Relaxed point defects in CdBeSe2 (I-42d)

Each is one defect in a periodic cell, named by the atoms that it adds and removes. Nearby atoms may have rearranged, and its site needn't be the most stable one. Unless it was free, the lattice is the bulk crystal's, which may come from another functional.

One Se vacancy (Be12Cd12Se23, charge +2), relaxed in r2SCAN+rVV10:
47
Lattice="2.8556 -8.5667 -5.3687 2.8556 8.5667 -5.3687 8.5667 -2.8556 5.3687" pbc="T T T"
Cd 5.723 -2.894 -8.115
Be 8.824 -0.379 -7.694
Cd 5.413 3.12 -7.745
Se 4.248 -4.619 -6.698
Se 7.117 -1.151 -6.688
Se 4.312 1.045 -6.732
Be 5.982 -5.35 -5.708
Cd 2.873 -2.786 -5.379
Cd 8.584 -2.913 -5.295
Be 5.737 0.006 -5.34
Be 11.417 0 -5.341
Cd 8.565 2.85 -5.319
Be 5.703 5.704 -5.341
Se 4.633 4.25 -4.055
Se 6.76 -4.353 -3.98
Se 12.462 -4.337 -3.986
Se 4.629 -1.411 -4.029
Se 10.34 -1.424 -4.024
Se 6.821 1.416 -4.025
Cd 8.623 -5.743 -2.708
Be 11.393 -2.852 -2.695
Be 5.699 -2.826 -2.708
Cd 2.855 0.031 -2.73
Cd 8.582 0.003 -2.668
Be 5.749 2.85 -2.709
Se 9.973 -3.936 -1.36
Se 1.471 -1.752 -1.361
Se 7.13 -1.767 -1.365
Se 4.31 1.761 -1.367
Se 7.149 3.96 -1.356
Se 9.998 -9.616 -1.339
Se 7.146 -7.461 -1.325
Se 4.32 -3.921 -1.313
Se 10.019 1.776 -1.348
Cd 11.115 5.466 -0.288
Be 8.542 -2.862 -0.026
Cd 5.762 0.01 -0.012
Cd 11.4 -0.033 -0.008
Be 8.555 2.824 -0.025
Se 9.642 -7.073 1.286
Se 7.459 -4.255 1.346
Se 9.643 -1.445 1.317
Se 3.9 -1.343 1.302
Se 7.497 1.404 1.33
Cd 5.676 -2.814 2.642
Be 8.589 -0.028 2.644
Be 8.55 -5.687 2.662

One Se vacancy (Be12Cd12Se23, charge -2), relaxed in r2SCAN+rVV10:
47
Lattice="2.8556 -8.5667 -5.3687 2.8556 8.5667 -5.3687 8.5667 -2.8556 5.3687" pbc="T T T"
Cd 6.58 0.053 -9.817
Cd 5.675 -2.709 -8.263
Be 8.371 -0.275 -8.072
Se 4.252 -4.421 -6.884
Se 4.442 1.125 -6.889
Se 7.109 -1.26 -6.552
Cd 2.947 2.751 -5.51
Be 5.476 -5.44 -5.353
Be 5.625 -0.012 -5.397
Cd 8.488 2.841 -5.403
Cd 8.662 -2.923 -5.252
Se 12.478 -4.155 -4.2
Se 4.584 4.253 -4.053
Se 6.775 -4.237 -3.994
Se 4.536 -1.398 -3.993
Se 10.343 -1.369 -4.004
Se 6.72 1.411 -3.994
Cd 3.674 -5.77 -3.668
Be 11.484 -2.843 -2.705
Cd 8.53 0.006 -2.68
Be 11.439 2.829 -2.686
Cd 8.496 -5.736 -2.638
Be 5.642 -2.847 -2.636
Cd 2.738 0.005 -2.625
Be 5.604 2.845 -2.644
Se 6.993 -7.556 -1.434
Se 4.2 -4.046 -1.445
Se 9.958 -3.905 -1.375
Se 7.119 3.918 -1.377
Se 1.362 -1.742 -1.26
Se 7.066 -1.727 -1.305
Se 9.985 1.742 -1.325
Se 10.132 -9.684 -1.196
Se 4.091 1.827 -1.229
Be 8.59 -8.535 -0.055
Be 2.846 -2.923 -0.077
Cd 11.331 -5.7 0.025
Be 8.53 -2.849 0.002
Cd 5.582 0.034 0.038
Be 8.545 2.862 0.006
Se 7.454 -4.319 1.323
Se 9.639 -1.388 1.301
Se 7.407 1.432 1.339
Se 9.661 -7.193 1.38
Se 3.96 -1.559 1.38
Be 8.501 0.007 2.704
Cd 5.842 -2.818 2.813

One Se vacancy (Be12Cd12Se23, charge +1, atomic moments summing to 0.4 μB), relaxed in r2SCAN+rVV10:
47
Lattice="2.8556 -8.5667 -5.3687 2.8556 8.5667 -5.3687 8.5667 -2.8556 5.3687" pbc="T T T"
Cd 5.685 -2.868 -8.153
Be 8.803 -0.387 -7.746
Se 4.239 -4.595 -6.714
Se 7.106 -1.156 -6.694
Se 4.309 1.067 -6.74
Be 5.945 -5.369 -5.696
Be 5.699 0.005 -5.35
Cd 8.498 2.904 -5.373
Be 5.657 5.679 -5.422
Cd 8.593 -2.895 -5.297
Cd 2.935 -8.306 -5.089
Se 12.509 -4.249 -4.051
Se 6.755 -4.34 -3.996
Se 4.596 -1.412 -4.018
Se 10.344 -1.412 -4.015
Se 6.809 1.411 -4.025
Se 4.624 4.261 -4.047
Cd 2.927 -5.945 -2.959
Cd 8.596 -5.751 -2.7
Be 5.635 -2.867 -2.687
Be 11.412 -2.876 -2.68
Cd 2.786 -0.018 -2.695
Cd 8.564 -0.01 -2.662
Be 5.727 2.846 -2.712
Be 11.414 2.908 -2.631
Se 4.173 -4.035 -1.466
Se 9.956 -3.943 -1.361
Se 7.088 -1.785 -1.359
Se 4.276 1.748 -1.373
Se 7.135 3.956 -1.357
Se 10.004 -9.621 -1.317
Se 7.108 -7.465 -1.334
Se 9.995 1.77 -1.344
Se 1.351 -1.638 -1.212
Be 8.572 -8.518 0.026
Cd 11.38 -5.667 0.03
Be 8.53 -2.858 -0.02
Cd 5.744 0.017 0.009
Cd 11.44 -0.014 -0.047
Be 8.582 2.874 -0.031
Se 7.463 -4.295 1.324
Se 3.935 -1.425 1.303
Se 9.647 -1.423 1.301
Se 7.504 1.436 1.324
Se 9.665 -7.12 1.392
Cd 5.755 -2.849 2.7
Be 8.563 -0.024 2.652

One interstitial Se atom (Be12Cd12Se25, charge -2), loosely relaxed in r2SCAN+rVV10:
49
Lattice="2.8556 -8.5667 -5.3687 2.8556 8.5667 -5.3687 8.5667 -2.8556 5.3687" pbc="T T T"
Cd 6.093 -2.471 -8.232
Be 8.743 -0.151 -8.027
Se 4.354 1.206 -6.808
Se 7.306 -1.031 -6.557
Se 3.701 -5.049 -5.712
Cd 8.677 -2.963 -5.387
Be 11.391 -0.005 -5.355
Be 5.702 0.093 -5.424
Cd 2.886 2.86 -5.364
Be 5.682 -5.781 -5.246
Se 4.872 4.41 -4.25
Se 6.814 -4.266 -4.069
Se 12.538 -4.108 -4.061
Se 4.61 -1.337 -4.11
Se 10.274 -1.377 -3.996
Se 6.76 1.471 -4.035
Se 4.794 -7.382 -3.912
Se 1.822 4.033 -3.178
Cd 2.901 -5.638 -3.068
Be 5.718 -2.804 -2.813
Cd 2.769 0.078 -2.812
Be 5.701 3.028 -2.761
Cd 8.544 -5.691 -2.719
Be 11.446 -2.764 -2.696
Cd 8.526 0.064 -2.664
Be 11.287 2.898 -2.696
Cd 8.442 5.573 -2.676
Se 4.306 -3.931 -1.565
Se 4.137 1.905 -1.487
Se 9.832 -9.77 -1.388
Se 7.179 -7.48 -1.359
Se 9.95 -3.889 -1.434
Se 1.422 -1.728 -1.436
Se 7.067 -1.733 -1.414
Se 9.957 1.791 -1.327
Se 7.111 3.834 -1.325
Be 3.004 -2.783 -0.192
Cd 5.625 0.164 -0.187
Cd 5.596 -5.748 -0.141
Be 8.411 -2.955 -0.08
Cd 0.068 0.096 -0.077
Cd 11.331 -5.566 -0.024
Be 9.227 2.339 0.726
Se 9.455 -1.604 1.215
Se 4.083 -1.436 1.22
Se 9.463 -7.029 1.336
Se 7.317 -4.348 1.253
Se 7.335 1.349 1.377
Be 8.553 -0.009 2.769

One interstitial Se atom (Be12Cd12Se25, charge -1, atomic moments summing to 0.7 μB), loosely relaxed in r2SCAN+rVV10:
49
Lattice="2.8556 -8.5667 -5.3687 2.8556 8.5667 -5.3687 8.5667 -2.8556 5.3687" pbc="T T T"
Cd 6.135 -2.351 -8.359
Se 4.331 1.13 -6.764
Se 7.302 -1.007 -6.571
Se 3.755 -4.966 -5.985
Cd 8.675 -2.951 -5.418
Be 11.393 -0.024 -5.382
Be 5.716 0.063 -5.39
Cd 2.894 2.819 -5.373
Cd 8.477 2.822 -5.447
Be 5.676 -5.75 -5.281
Se 4.845 4.383 -4.261
Se 6.804 -4.257 -4.09
Se 12.509 -4.098 -4.098
Se 4.617 -1.354 -4.074
Se 10.274 -1.377 -4.004
Se 6.762 1.46 -4.01
Se 4.691 -7.271 -3.945
Se 1.895 4.073 -3.082
Cd 2.863 -5.674 -2.859
Be 5.727 -2.821 -2.795
Cd 2.787 0.082 -2.788
Be 5.829 -8.617 -2.658
Cd 8.539 -5.684 -2.739
Be 11.424 -2.78 -2.7
Be 11.342 2.856 -2.667
Be 5.693 3.014 -2.747
Cd 8.405 5.565 -2.725
Cd 8.535 0.058 -2.643
Se 4.328 -3.933 -1.512
Se 4.152 1.893 -1.464
Se 9.812 -9.787 -1.43
Se 7.181 -7.448 -1.358
Se 9.949 -3.91 -1.429
Se 7.081 -1.753 -1.4
Se 1.436 -1.733 -1.431
Se 9.986 1.766 -1.275
Se 7.114 3.834 -1.337
Be 2.993 -2.776 -0.179
Cd 5.628 0.121 -0.197
Be 8.43 -2.964 -0.074
Cd 11.315 -5.543 0.049
Be 9.225 2.346 0.767
Se 9.49 -1.582 1.202
Se 4.018 -1.386 1.238
Se 7.371 -4.364 1.292
Se 9.543 -7.105 1.351
Se 7.341 1.347 1.353
Be 8.456 -0.095 2.647
Cd 8.607 -2.765 5.242

One interstitial Cd atom (Be12Cd13Se24, charge +2), loosely relaxed in r2SCAN+rVV10:
49
Lattice="2.8556 -8.5667 -5.3687 2.8556 8.5667 -5.3687 8.5667 -2.8556 5.3687" pbc="T T T"
Cd 5.91 -2.612 -7.76
Se 4.47 0.941 -6.88
Se 4.25 -4.582 -6.671
Se 7.334 -0.979 -6.54
Cd 3.041 2.597 -5.675
Be 5.739 -5.734 -5.364
Be 5.669 5.717 -5.383
Cd 8.625 -2.899 -5.254
Be 5.757 0 -5.309
Be 11.414 0.006 -5.349
Se 12.518 -4.344 -4.059
Se 4.645 -7.143 -4.042
Se 6.765 -4.273 -4.026
Se 4.626 -1.416 -4.022
Se 10.37 -1.429 -3.986
Se 6.78 1.481 -4.014
Se 4.491 4.282 -4.049
Be 5.776 -8.512 -2.688
Cd 2.932 -5.657 -2.74
Be 5.675 -2.861 -2.674
Be 11.419 -2.9 -2.701
Cd 8.495 -0.056 -2.741
Cd 2.868 0.003 -2.674
Be 5.645 2.855 -2.694
Cd 8.517 -5.631 -2.623
Se 1.425 -1.761 -1.362
Se 9.96 1.732 -1.398
Se 7.08 3.994 -1.414
Se 9.958 -9.705 -1.285
Se 7.18 -7.445 -1.328
Se 4.271 -3.938 -1.305
Se 10.004 -3.911 -1.337
Se 7.12 -1.784 -1.347
Se 4.271 1.773 -1.341
Cd 5.622 -0.08 -0.054
Be 8.42 2.894 -0.117
Cd 5.721 -5.704 0.004
Be 8.541 -2.858 -0.029
Cd 0.043 -0.012 0.001
Cd 11.367 -5.65 0.065
Se 7.495 -4.273 1.34
Se 9.66 -1.401 1.329
Se 7.349 1.42 1.328
Cd 10.132 1.422 1.336
Se 9.656 -7.147 1.359
Se 3.893 -1.451 1.36
Cd 5.714 -2.84 2.633
Be 8.597 -5.687 2.661
Be 8.429 -0.069 2.754

Cd in place of one Se atom (Be12Cd13Se23, charge +2), relaxed in r2SCAN+rVV10:
48
Lattice="2.8556 -8.5667 -5.3687 2.8556 8.5667 -5.3687 8.5667 -2.8556 5.3687" pbc="T T T"
Cd 5.713 -2.862 -8.143
Cd 5.545 2.923 -7.943
Be 8.806 -0.412 -7.683
Se 4.232 -4.582 -6.743
Se 7.104 -1.173 -6.653
Se 4.284 1.046 -6.701
Be 5.959 -5.313 -5.747
Be 5.671 5.702 -5.365
Cd 8.613 -2.903 -5.286
Be 5.709 0.002 -5.327
Be 11.434 0.018 -5.336
Cd 8.532 2.865 -5.318
Cd 4.798 -7.12 -3.986
Se 6.748 -4.34 -3.998
Se 12.48 -4.293 -4.013
Se 4.607 -1.418 -4.018
Se 10.351 -1.408 -4.012
Se 6.806 1.409 -4.009
Se 4.628 4.261 -4.046
Cd 8.611 -5.742 -2.705
Be 11.4 -2.859 -2.684
Be 5.66 -2.84 -2.689
Cd 2.815 0.012 -2.737
Cd 8.576 -0.002 -2.657
Be 5.738 2.859 -2.709
Se 9.983 -9.611 -1.354
Se 9.956 -3.935 -1.369
Se 7.111 -1.778 -1.368
Se 4.278 1.754 -1.37
Se 7.141 3.962 -1.358
Se 7.121 -7.464 -1.327
Se 4.264 -3.96 -1.347
Se 1.426 -1.714 -1.314
Se 10.008 1.774 -1.346
Cd 11.272 5.673 -0.072
Cd 11.409 -5.641 -0.006
Be 8.53 -2.861 -0.027
Cd 5.765 0.009 -0.018
Cd 11.41 -0.01 -0.013
Be 8.573 2.855 -0.037
Se 9.654 -7.088 1.321
Se 7.465 -4.28 1.332
Se 3.917 -1.379 1.31
Se 9.633 -1.431 1.303
Se 7.496 1.428 1.314
Be 8.566 -0.022 2.631
Be 8.548 -5.679 2.698
Cd 5.721 -2.848 2.667

Cd in place of one Se atom (Be12Cd13Se23, charge +4), relaxed in r2SCAN+rVV10:
48
Lattice="2.8556 -8.5667 -5.3687 2.8556 8.5667 -5.3687 8.5667 -2.8556 5.3687" pbc="T T T"
Cd 5.721 -2.902 -8.069
Cd 5.403 3.125 -7.712
Be 8.856 -0.387 -7.556
Se 4.258 -4.657 -6.664
Se 7.112 -1.156 -6.67
Se 4.321 1.038 -6.727
Be 6.038 -5.267 -5.709
Be 5.743 0.015 -5.349
Be 11.404 0.034 -5.275
Cd 8.512 2.86 -5.319
Be 5.709 5.695 -5.315
Cd 8.556 -2.882 -5.218
Se 4.682 -1.473 -4.085
Se 4.608 4.265 -4.062
Se 10.357 -1.425 -3.998
Se 6.817 1.395 -3.989
Se 6.761 -4.377 -3.932
Se 12.424 -4.389 -3.91
Cd 2.899 0.017 -3.064
Be 11.26 2.869 -2.773
Be 5.887 2.981 -2.842
Cd 8.627 -5.732 -2.653
Be 11.381 -2.851 -2.658
Be 5.693 -2.845 -2.69
Cd 8.619 0.007 -2.654
Cd 8.618 5.699 -2.567
Se 7.154 -1.79 -1.401
Se 4.322 1.738 -1.355
Se 9.994 -9.564 -1.295
Se 7.149 -7.432 -1.264
Se 4.296 -3.891 -1.293
Se 9.975 -3.932 -1.325
Se 1.474 -1.659 -1.326
Se 10.01 1.807 -1.319
Se 7.106 3.974 -1.308
Cd 10.936 5.463 -0.213
Cd 11.424 -5.67 -0.023
Be 8.535 -2.859 -0.036
Cd 5.921 -0.033 0.004
Cd 11.397 -0.039 -0.049
Cd 2.523 0.41 -0.018
Be 8.539 2.82 0
Se 9.638 -7.032 1.343
Se 7.411 -4.227 1.33
Se 9.608 -1.41 1.293
Se 3.943 -1.348 1.394
Se 7.505 1.427 1.383
Be 8.601 -0.019 2.664

Cd in place of one Se atom (Be12Cd13Se23, charge -2), relaxed in r2SCAN+rVV10:
48
Lattice="2.8556 -8.5667 -5.3687 2.8556 8.5667 -5.3687 8.5667 -2.8556 5.3687" pbc="T T T"
Cd 5.812 -2.805 -8.205
Cd 5.742 2.344 -8.248
Be 8.736 -0.06 -7.818
Se 4.312 -4.516 -6.834
Se 7.193 -1.151 -6.681
Se 4.22 0.944 -6.577
Be 5.971 -5.668 -5.815
Cd 8.644 -2.909 -5.345
Be 5.7 -0.133 -5.285
Cd 2.885 2.774 -5.275
Cd 2.953 -2.822 -5.222
Cd 14.055 -2.455 -5.045
Cd 5.065 -7.204 -4.185
Se 12.456 -4.351 -4.053
Se 6.803 -4.348 -4.14
Se 6.954 1.365 -4.132
Se 4.723 4.254 -4.118
Se 10.422 -1.483 -4.004
Se 4.58 -1.353 -3.849
Be 5.946 2.88 -2.873
Be 5.668 -2.908 -2.78
Cd 8.526 -5.761 -2.733
Cd 8.585 -0.108 -2.683
Be 11.449 2.759 -2.674
Be 11.416 -2.974 -2.625
Se 4.534 1.81 -1.675
Cd 2.037 0.65 -1.56
Se 9.904 -9.542 -1.518
Se 4.211 -4.073 -1.523
Se 7.26 4.017 -1.461
Se 9.968 -4.047 -1.319
Se 1.287 -1.862 -1.28
Se 7.13 -1.864 -1.349
Se 10.001 1.648 -1.343
Se 7.24 -7.481 -1.212
Be 2.839 -2.912 -0.174
Cd 5.645 -0.005 -0.151
Cd 5.712 -5.654 -0.13
Be 8.577 2.836 -0.093
Be 8.576 -2.914 0.021
Be 8.674 -8.55 0.05
Se 3.878 -1.402 1.243
Se 7.412 1.446 1.205
Se 7.496 -4.359 1.325
Se 9.762 -7.198 1.417
Se 9.626 -1.454 1.382
Cd 5.758 -2.785 2.51
Be 8.535 0.084 2.561

Cd in place of one Se atom (Be12Cd13Se23, charge -4), loosely relaxed in r2SCAN+rVV10:
48
Lattice="2.8556 -8.5667 -5.3687 2.8556 8.5667 -5.3687 8.5667 -2.8556 5.3687" pbc="T T T"
Cd 5.937 -0.163 -10.163
Cd 5.811 -2.749 -8.277
Be 8.68 -0.25 -8.093
Se 4.238 -4.362 -6.918
Se 4.321 1.02 -6.752
Se 7.2 -1.197 -6.662
Be 5.783 -5.488 -5.764
Be 5.697 -0.102 -5.361
Cd 8.703 -2.901 -5.342
Cd 2.88 2.678 -5.332
Cd 2.925 -2.769 -5.2
Cd 5.085 -7.117 -4.188
Se 6.927 1.402 -4.155
Se 4.66 4.246 -4.217
Se 12.319 -4.355 -4.086
Se 6.83 -4.193 -4.101
Se 10.362 -1.413 -3.954
Se 4.577 -1.276 -3.88
Cd 3.078 -5.906 -3.048
Be 5.878 2.923 -2.922
Be 5.745 -2.753 -2.711
Be 11.459 2.737 -2.693
Cd 8.467 -5.693 -2.65
Be 11.393 -2.912 -2.647
Cd 8.467 -0.09 -2.594
Se 4.401 1.976 -1.721
Se 4.347 -3.999 -1.464
Se 1.496 -1.93 -1.493
Cd 1.946 0.742 -1.53
Se 7.233 3.945 -1.45
Se 10.091 -9.648 -1.277
Se 7.206 -7.616 -1.294
Se 9.952 -3.954 -1.297
Se 9.994 1.66 -1.317
Se 7.001 -1.691 -1.191
Cd 5.773 -5.726 -0.166
Be 2.917 -2.942 -0.18
Be 8.471 2.754 -0.063
Be 8.644 -8.607 0.024
Be 8.497 -2.821 -0.014
Cd 4.776 0.585 0.513
Se 7.269 1.402 1.242
Se 9.68 -7.191 1.335
Se 7.536 -4.383 1.299
Se 4.02 -1.804 1.405
Se 9.57 -1.407 1.381
Be 8.439 0.096 2.609
Cd 5.974 -2.873 2.737

Cd in place of one Se atom (Be12Cd13Se23, charge +3, atomic moments summing to 0.5 μB), relaxed in r2SCAN+rVV10:
48
Lattice="2.8556 -8.5667 -5.3687 2.8556 8.5667 -5.3687 8.5667 -2.8556 5.3687" pbc="T T T"
Cd 5.724 -2.882 -8.131
Cd 5.46 3.059 -7.8
Be 8.843 -0.41 -7.611
Se 4.252 -4.612 -6.729
Se 7.112 -1.171 -6.675
Se 4.318 1.034 -6.736
Be 5.98 -5.301 -5.721
Be 5.693 5.689 -5.352
Cd 8.583 -2.901 -5.26
Be 5.731 0.001 -5.344
Be 11.41 0.032 -5.316
Cd 8.524 2.855 -5.31
Cd 5.227 -7.817 -4.859
Se 4.647 -1.447 -4.058
Se 4.623 4.248 -4.061
Se 6.758 -4.367 -3.972
Se 12.445 -4.348 -3.975
Se 10.355 -1.421 -4.02
Se 6.806 1.395 -3.998
Cd 2.852 -0.019 -2.858
Be 5.79 2.898 -2.757
Cd 8.627 -5.736 -2.688
Be 11.391 -2.859 -2.684
Be 5.689 -2.845 -2.706
Cd 8.608 0.005 -2.664
Cd 8.631 5.678 -2.614
Se 9.979 -3.941 -1.354
Se 7.155 -1.801 -1.398
Se 4.289 1.716 -1.355
Se 9.977 -9.571 -1.344
Se 7.134 -7.442 -1.308
Se 4.299 -3.924 -1.318
Se 1.452 -1.687 -1.305
Se 10.024 1.786 -1.337
Se 7.121 3.955 -1.335
Cd 11.095 5.603 -0.121
Cd 11.428 -5.663 -0.022
Be 8.549 -2.87 -0.032
Cd 5.872 -0.032 -0.025
Cd 11.405 -0.047 -0.034
Be 8.563 2.825 -0.03
Se 9.647 -7.058 1.321
Se 7.455 -4.267 1.328
Se 3.947 -1.38 1.346
Se 9.633 -1.439 1.304
Se 7.504 1.424 1.339
Be 8.592 -0.022 2.634
Be 8.522 -5.669 2.675

Cd in place of one Se atom (Be12Cd13Se23, charge -1, atomic moments summing to 0.5 μB), relaxed in r2SCAN+rVV10:
48
Lattice="2.8556 -8.5667 -5.3687 2.8556 8.5667 -5.3687 8.5667 -2.8556 5.3687" pbc="T T T"
Cd 5.803 -2.829 -8.201
Cd 5.811 2.41 -8.186
Be 8.687 -0.159 -7.774
Se 4.291 -4.51 -6.836
Se 7.154 -1.195 -6.638
Se 4.239 0.961 -6.619
Be 5.943 -5.649 -5.879
Cd 8.612 -2.974 -5.326
Be 5.672 -0.122 -5.276
Cd 2.899 2.779 -5.299
Cd 2.934 -2.819 -5.211
Cd 14.101 -2.613 -5.133
Cd 5.031 -7.223 -4.262
Se 6.728 -4.408 -4.115
Se 6.949 1.37 -4.145
Se 4.723 4.268 -4.117
Se 12.462 -4.339 -4.032
Se 10.377 -1.489 -4.018
Se 4.549 -1.337 -3.837
Be 5.971 2.899 -2.892
Be 5.642 -2.894 -2.773
Cd 8.551 -5.74 -2.735
Cd 8.576 -0.089 -2.677
Be 11.44 2.765 -2.673
Be 11.4 -2.947 -2.63
Cd 2.17 0.616 -1.684
Se 4.576 1.843 -1.66
Se 4.205 -4.037 -1.481
Se 7.272 4.024 -1.459
Se 9.966 -9.558 -1.434
Se 7.13 -1.868 -1.36
Se 7.21 -7.491 -1.273
Se 9.973 -4.036 -1.316
Se 1.281 -1.822 -1.27
Se 10.008 1.661 -1.34
Cd 5.685 -0.002 -0.163
Cd 5.723 -5.651 -0.117
Be 2.828 -2.876 -0.135
Be 8.59 2.84 -0.091
Be 8.574 -2.912 0.018
Be 8.635 -8.558 0.055
Se 7.424 1.447 1.218
Se 7.492 -4.348 1.333
Se 3.879 -1.353 1.263
Se 9.755 -7.223 1.422
Se 9.628 -1.439 1.367
Cd 5.778 -2.758 2.552
Be 8.549 0.083 2.569

Cd in place of one Se atom (Be12Cd13Se23, charge -3, atomic moments summing to 0.5 μB), relaxed in r2SCAN+rVV10:
48
Lattice="2.8556 -8.5667 -5.3687 2.8556 8.5667 -5.3687 8.5667 -2.8556 5.3687" pbc="T T T"
Cd 5.669 0.27 -10.427
Cd 5.815 -2.796 -8.242
Be 8.733 -0.2 -7.979
Se 4.256 -4.437 -6.861
Se 7.173 -1.158 -6.694
Se 4.278 1.006 -6.671
Be 5.899 -5.516 -5.782
Cd 8.671 -2.874 -5.367
Be 5.689 -0.101 -5.318
Be 11.472 -0.007 -5.32
Cd 2.859 2.724 -5.304
Cd 2.937 -2.789 -5.191
Cd 5.112 -7.174 -4.211
Se 4.683 4.231 -4.172
Se 12.453 -4.313 -4.081
Se 6.832 -4.217 -4.102
Se 6.946 1.378 -4.13
Se 10.363 -1.436 -3.96
Se 4.569 -1.293 -3.852
Cd 3.03 -6.08 -2.938
Be 5.924 2.91 -2.902
Be 5.719 -2.786 -2.704
Be 11.461 2.696 -2.686
Cd 8.501 -5.671 -2.644
Be 11.419 -2.927 -2.647
Cd 8.467 -0.132 -2.567
Se 4.44 1.934 -1.726
Cd 2.045 0.637 -1.601
Se 4.276 -4.042 -1.502
Se 9.938 -9.581 -1.422
Se 1.364 -1.937 -1.366
Se 7.245 3.981 -1.44
Se 7.202 -7.549 -1.27
Se 9.984 -3.968 -1.294
Se 9.977 1.646 -1.331
Se 6.992 -1.738 -1.18
Be 2.867 -2.958 -0.182
Cd 5.732 -5.693 -0.144
Be 8.538 2.817 -0.069
Be 8.509 -2.85 -0.02
Cd 4.91 0.577 0.47
Se 7.338 1.464 1.249
Se 7.554 -4.417 1.289
Se 9.74 -7.232 1.374
Se 3.968 -1.718 1.355
Se 9.575 -1.427 1.385
Cd 5.915 -2.897 2.596
Be 8.474 0.097 2.586

Cd in place of one Se atom (Be12Cd13Se23, charge -5, atomic moments summing to 0.5 μB), loosely relaxed in r2SCAN+rVV10:
48
Lattice="2.8556 -8.5667 -5.3687 2.8556 8.5667 -5.3687 8.5667 -2.8556 5.3687" pbc="T T T"
Cd 5.811 -2.746 -8.364
Be 8.603 -0.239 -8.118
Se 4.244 -4.328 -6.96
Se 4.301 0.981 -6.723
Se 7.234 -1.207 -6.601
Be 5.781 -5.514 -5.818
Be 5.751 -0.122 -5.351
Be 11.47 -0.048 -5.361
Cd 8.734 -2.903 -5.315
Cd 2.892 2.687 -5.32
Cd 2.945 -2.794 -5.169
Cd 3.458 7.907 -4.702
Se 4.751 4.177 -4.271
Cd 4.947 -7.044 -4.185
Se 12.205 -4.202 -4.165
Se 6.849 -4.211 -4.111
Se 6.95 1.387 -4.127
Se 10.327 -1.367 -3.914
Se 4.624 -1.297 -3.884
Cd 2.97 -5.901 -2.968
Be 5.866 2.884 -2.933
Be 11.347 -2.904 -2.656
Be 5.792 -2.766 -2.719
Be 11.459 2.766 -2.668
Cd 8.489 -5.695 -2.631
Cd 8.494 -0.033 -2.539
Se 4.34 1.929 -1.784
Se 1.706 -1.971 -1.701
Se 4.42 -4.029 -1.463
Cd 1.759 0.769 -1.482
Se 7.193 3.953 -1.485
Se 10.098 -9.623 -1.271
Se 7.183 -7.618 -1.314
Se 9.956 -3.967 -1.26
Se 10.019 1.732 -1.252
Se 7.029 -1.693 -1.197
Be 2.973 -2.971 -0.205
Cd 5.803 -5.743 -0.119
Be 8.496 -2.821 -0.004
Be 8.431 2.836 -0.031
Cd 4.652 0.725 0.57
Se 7.249 1.41 1.204
Se 9.627 -7.181 1.314
Se 7.521 -4.349 1.344
Se 4.021 -1.761 1.367
Se 9.552 -1.38 1.368
Be 8.403 0.129 2.595
Cd 5.935 -2.819 2.758

Be in place of one Se atom (Be13Cd12Se23, charge +2), loosely relaxed in r2SCAN+rVV10:
48
Lattice="2.8556 -8.5667 -5.3687 2.8556 8.5667 -5.3687 8.5667 -2.8556 5.3687" pbc="T T T"
Cd 5.613 -2.795 -8.105
Be 8.693 -0.269 -7.724
Se 4.303 1.129 -6.755
Se 4.224 -4.575 -6.735
Se 7.062 -1.12 -6.653
Be 5.598 -5.587 -5.423
Be 5.634 0.036 -5.363
Cd 8.475 2.89 -5.366
Be 5.634 5.67 -5.366
Be 11.404 0.052 -5.326
Cd 8.468 -2.867 -5.242
Cd 3.132 -7.973 -4.839
Se 12.587 -4.123 -4.12
Se 4.577 -1.442 -4.061
Se 6.659 -4.358 -3.971
Se 10.303 -1.413 -4.031
Se 6.776 1.396 -3.976
Se 4.556 4.292 -4.004
Cd 2.716 -0.04 -2.97
Cd 3.052 -5.9 -2.912
Be 5.943 3.053 -2.903
Cd 8.54 -5.694 -2.683
Be 5.603 -2.86 -2.668
Be 11.431 -2.845 -2.712
Be 11.349 2.869 -2.733
Cd 8.608 0.018 -2.641
Cd 8.764 5.636 -2.453
Se 4.16 -3.984 -1.39
Se 9.965 -3.909 -1.384
Se 7.089 -1.77 -1.39
Se 10.008 -9.595 -1.273
Se 7.095 -7.437 -1.313
Se 10.005 1.837 -1.331
Se 7.068 3.994 -1.3
Se 1.398 -1.53 -1.133
Se 3.966 1.491 -1.093
Be 8.529 -2.836 -0.059
Be 2.773 -0.067 -0.062
Cd 11.427 0.002 -0.074
Cd 11.326 -5.69 -0.02
Be 8.617 2.954 0.001
Cd 5.911 0.014 0.06
Se 7.452 -4.274 1.301
Se 9.573 -1.353 1.261
Se 9.681 -7.136 1.425
Se 3.909 -1.381 1.362
Se 7.517 1.537 1.37
Be 8.518 0.025 2.688

Be in place of one Se atom (Be13Cd12Se23, charge +4), loosely relaxed in r2SCAN+rVV10:
48
Lattice="2.8556 -8.5667 -5.3687 2.8556 8.5667 -5.3687 8.5667 -2.8556 5.3687" pbc="T T T"
Cd 5.678 -2.855 -8.04
Cd 5.383 3.154 -7.702
Be 8.786 -0.295 -7.604
Se 4.236 -4.62 -6.68
Se 7.089 -1.109 -6.668
Se 4.297 1.07 -6.721
Be 5.854 -5.397 -5.573
Be 5.706 0.031 -5.338
Be 11.379 0.041 -5.302
Cd 8.488 2.863 -5.304
Cd 8.494 -2.849 -5.212
Be 5.702 5.679 -5.244
Se 4.626 -1.44 -4.07
Se 12.459 -4.298 -3.957
Se 10.331 -1.408 -4.012
Se 6.788 1.394 -3.961
Se 4.564 4.265 -4.004
Se 6.704 -4.348 -3.934
Cd 2.815 0.073 -3.113
Be 11.188 2.81 -2.877
Be 5.901 2.997 -2.846
Cd 8.569 -5.687 -2.657
Be 5.643 -2.82 -2.681
Be 11.375 -2.823 -2.676
Cd 8.626 0.03 -2.644
Cd 8.618 5.678 -2.539
Se 7.13 -1.768 -1.414
Se 9.96 -9.549 -1.323
Se 7.124 -7.403 -1.272
Se 4.272 -3.876 -1.261
Se 9.963 -3.903 -1.346
Se 10.018 1.858 -1.32
Se 7.053 3.987 -1.284
Se 1.574 -1.521 -1.199
Se 4.067 1.514 -1.134
Be 3.085 -0.238 -0.307
Be 8.522 -2.836 -0.064
Cd 11.384 -0.011 -0.051
Cd 11.084 5.629 -0.131
Cd 11.402 -5.643 -0.048
Be 8.55 2.894 -0.003
Cd 6.01 0.008 0.05
Se 9.633 -7.039 1.315
Se 7.411 -4.205 1.318
Se 9.55 -1.351 1.258
Se 3.939 -1.313 1.397
Se 7.518 1.521 1.413
Be 8.569 0.025 2.677
